Relaxed crystal structures

Ni8P3 (R-3c), relaxed in r2SCAN+rVV10:
{"group": "R-3c", "cell": {"a": 6.502, "c": 37.503}, "sites": [["Ni", "12c", 0, 0, 0.0583], ["Ni", "12c", 0, 0, 0.2188], ["Ni", "36f", 0.0006, 0.233, 0.1132], ["Ni", "36f", 0.0066, 0.3666, 0.85], ["P", "6b", 0, 0, 0], ["P", "12c", 0, 0, 0.1589], ["P", "18e", 0.3179, 0, 0.25]]}

LiCaNi2P2 (P-3m1), relaxed in r2SCAN+rVV10:
{"group": "P-3m1", "cell": {"a": 3.876, "c": 6.522}, "sites": [["Li", "1a", 0, 0, 0], ["Ca", "1b", 0, 0, 0.5], ["Ni", "2d", "1/3", "2/3", 0.1499], ["P", "2d", "1/3", "2/3", 0.7944]]}

TaNi4P2 (P42/mnm), relaxed in r2SCAN+rVV10:
{"group": "P4_2/mnm", "cell": {"a": 6.762, "c": 3.495}, "sites": [["Ta", "2a", 0, 0, 0], ["Ni", "8i", 0.17, 0.5814, 0], ["P", "4f", 0.2786, 0.2786, 0]]}

Y2Ni12P7 (P-6), relaxed in r2SCAN+rVV10:
{"group": "P-6", "cell": {"a": 8.955, "c": 3.658}, "sites": [["Y", "1a", 0, 0, 0], ["Y", "1d", "1/3", "2/3", 0.5], ["Ni", "3j", 0.0998, 0.3943, 0], ["Ni", "3j", 0.3928, 0.2106, 0], ["Ni", "3k", 0.0473, 0.7635, 0.5], ["Ni", "3k", 0.5468, 0.1197, 0.5], ["P", "1e", "2/3", "1/3", 0], ["P", "3j", 0.0734, 0.6288, 0], ["P", "3k", 0.263, 0.0383, 0.5]]}

Li2Ni12P7 (P-6), relaxed in r2SCAN+rVV10:
{"group": "P-6", "cell": {"a": 8.914, "c": 3.5}, "sites": [["Li", "1a", 0, 0, 0], ["Li", "1d", "1/3", "2/3", 0.5], ["Ni", "3j", 0.1011, 0.3935, 0], ["Ni", "3j", 0.3897, 0.2152, 0], ["Ni", "3k", 0.0501, 0.7677, 0.5], ["Ni", "3k", 0.5398, 0.1132, 0.5], ["P", "1e", "2/3", "1/3", 0], ["P", "3j", 0.0849, 0.6277, 0], ["P", "3k", 0.2529, 0.0402, 0.5]]}

ErNi2P2 (I4/mmm), relaxed in r2SCAN+rVV10:
{"group": "I4/mmm", "cell": {"a": 3.825, "c": 9.242}, "sites": [["Er", "2a", 0, 0, 0], ["Ni", "4d", 0, 0.5, 0.25], ["P", "4e", 0, 0, 0.3771]]}
